Relaxed structures: Pm-3m NbRh3(100) on Fm-3m Cu(100)

2 cells of NbRh3(100) on 5 of Cu(100), with [01-1] along [01-3]; the film is strained by +3.4% and +3.4% in the plane and −3.2% along its normal. The learned potential PET-MAD placed the film on the substrate, for up to three pairs of terminations. DFT then relaxed up to 6 Å on each side of the interface, with the rest of the substrate held and the rest of the film rigid, and the same atoms of each slab alone.

The interface (35 Cu, 6 Nb and 18 Rh atoms), relaxed in r2SCAN+rVV10:
59
Lattice="2.5239 5.0479 0 -5.0479 2.5239 0 0 0 35.84" pbc="T T F"
Cu -2.524 2.523 7.002
Cu 0 2.523 7.002
Cu -2.524 5.047 7.002
Cu 0 5.047 7.002
Cu -2.524 7.57 7.002
Cu -1.263 1.261 8.72
Cu -3.787 3.784 8.72
Cu -1.263 3.784 8.72
Cu 1.261 3.784 8.72
Cu -1.263 6.308 8.72
Cu 0.001 0.001 10.498
Cu -2.523 2.525 10.498
Cu 0.001 2.525 10.498
Cu -2.523 5.049 10.498
Cu 0.001 5.049 10.498
Cu -1.262 1.262 12.252
Cu -3.786 3.786 12.252
Cu -1.262 3.786 12.252
Cu 1.262 3.786 12.252
Cu -1.262 6.31 12.252
Cu -5.04 2.537 14.038
Cu -2.534 2.514 14.034
Cu 0 2.532 14.034
Cu -2.522 5.047 14.007
Cu 0.001 5.04 14.036
Cu -1.267 1.271 15.791
Cu -3.764 3.826 15.804
Cu -1.296 3.786 15.803
Cu 1.298 3.779 15.798
Cu -1.282 6.272 15.801
Cu -4.992 2.607 17.539
Cu -0.081 2.589 17.544
Cu 0.088 4.982 17.525
Cu -2.611 2.445 17.569
Cu -2.504 5.048 17.727
Rh 0.823 1.702 19.636
Rh -0.715 5.771 19.677
Nb -1.716 3.274 19.797
Nb 1.794 4.257 19.795
Rh -1.214 1.235 21.46
Rh -3.745 2.493 21.581
Rh 0.045 3.754 21.568
Rh -2.49 5.02 21.59
Rh 0.658 1.864 23.44
Rh -0.575 5.651 23.438
Nb -1.881 3.074 23.463
Nb 1.964 4.439 23.462
Rh -1.22 1.233 25.289
Rh -3.746 2.495 25.288
Rh 0.04 3.756 25.288
Rh -2.482 5.019 25.289
Rh 0.672 1.863 27.167
Nb -1.848 3.129 27.233
Nb 1.937 4.391 27.233
Rh -0.59 5.649 27.167
Rh -1.22 1.233 28.895
Rh -3.74 2.492 28.895
Rh 0.046 3.754 28.895
Rh -2.482 5.019 28.895

The strained slab of Pm-3m NbRh3(100) alone (6 Nb and 18 Rh atoms), relaxed in r2SCAN+rVV10:
24
Lattice="2.5239 5.0479 0 -5.0479 2.5239 0 0 0 22.4" pbc="T T F"
Rh 0.76 1.899 6.583
Rh -0.678 5.622 6.583
Nb -1.875 3.206 6.757
Nb 1.96 4.31 6.756
Rh -1.22 1.235 8.342
Rh -3.744 2.497 8.407
Rh 0.042 3.76 8.41
Rh -2.482 5.021 8.47
Rh 0.659 1.861 10.32
Rh -0.574 5.657 10.32
Nb -1.839 3.089 10.361
Nb 1.923 4.429 10.361
Rh -1.22 1.236 12.17
Rh -3.745 2.497 12.169
Rh 0.041 3.759 12.169
Rh -2.482 5.021 12.17
Rh 0.672 1.865 14.047
Rh -0.59 5.651 14.047
Nb -1.848 3.131 14.113
Nb 1.938 4.393 14.113
Rh -1.22 1.236 15.776
Rh -3.739 2.494 15.775
Rh 0.047 3.756 15.775
Rh -2.482 5.021 15.776

The interface (35 Cu, 6 Nb and 18 Rh atoms), relaxed in r2SCAN+rVV10:
59
Lattice="2.5239 5.0479 0 -5.0479 2.5239 0 0 0 35.84" pbc="T T F"
Cu -2.524 2.523 7.01
Cu 0 2.523 7.01
Cu -2.524 5.047 7.01
Cu 0 5.047 7.01
Cu -2.524 7.57 7.01
Cu -1.263 1.261 8.728
Cu -3.787 3.784 8.728
Cu -1.263 3.784 8.728
Cu 1.261 3.784 8.728
Cu -1.263 6.308 8.728
Cu 0.001 0.001 10.506
Cu -2.523 2.525 10.506
Cu 0.001 2.525 10.506
Cu -2.523 5.049 10.506
Cu 0.001 5.049 10.506
Cu -1.262 1.262 12.26
Cu -3.786 3.786 12.26
Cu -1.262 3.786 12.26
Cu 1.262 3.786 12.26
Cu -1.262 6.31 12.26
Cu -2.524 2.52 14.044
Cu 0.005 2.521 14.037
Cu -2.529 5.049 14.045
Cu 2.522 5.046 14.025
Cu 0.003 5.055 14.036
Cu -1.233 1.24 15.82
Cu -3.817 3.755 15.813
Cu -1.245 3.789 15.771
Cu 1.272 3.814 15.815
Cu -1.285 6.332 15.813
Cu -2.436 2.506 17.507
Cu 0.046 2.596 17.547
Cu -2.569 4.965 17.484
Cu -0.08 5.121 17.549
Cu -2.546 7.512 17.802
Rh -0.797 1.711 19.67
Rh -3.285 3.055 19.706
Rh 0.565 4.205 19.697
Rh -1.941 5.558 19.722
Nb 1.149 2.363 21.403
Nb -0.093 6.166 21.403
Rh -1.355 3.631 21.471
Rh 2.414 4.905 21.491
Rh -0.735 1.744 23.371
Rh -3.254 3.008 23.366
Rh 0.528 4.264 23.37
Rh -1.992 5.526 23.364
Nb 1.157 2.375 25.162
Rh -1.361 3.634 25.212
Rh 2.425 4.896 25.212
Nb -0.104 6.161 25.162
Rh -0.731 1.741 27.108
Rh -3.254 3.003 27.109
Rh 0.532 4.265 27.109
Rh -1.993 5.527 27.108
Nb 1.162 2.373 28.794
Nb -0.1 6.159 28.794
Rh -1.359 3.635 28.912
Rh 2.427 4.897 28.912

The strained slab of Pm-3m NbRh3(100) alone (6 Nb and 18 Rh atoms), relaxed in r2SCAN+rVV10:
24
Lattice="2.5239 5.0479 0 -5.0479 2.5239 0 0 0 22.4" pbc="T T F"
Rh -0.732 1.744 6.573
Rh -3.256 3.006 6.573
Rh 0.53 4.268 6.573
Rh -1.994 5.53 6.573
Nb 1.161 2.375 8.234
Nb -0.101 6.161 8.234
Rh -1.363 3.637 8.352
Rh 2.423 4.899 8.352
Rh -0.732 1.743 10.222
Rh -3.256 3.006 10.222
Rh 0.53 4.268 10.222
Rh -1.994 5.529 10.222
Nb 1.158 2.376 12.022
Nb -0.104 6.162 12.022
Rh -1.361 3.635 12.072
Rh 2.425 4.897 12.072
Rh -0.731 1.742 13.969
Rh -3.254 3.004 13.969
Rh 0.532 4.266 13.969
Rh -1.993 5.528 13.969
Nb 1.163 2.374 15.655
Nb -0.099 6.16 15.655
Rh -1.359 3.637 15.773
Rh 2.427 4.899 15.773
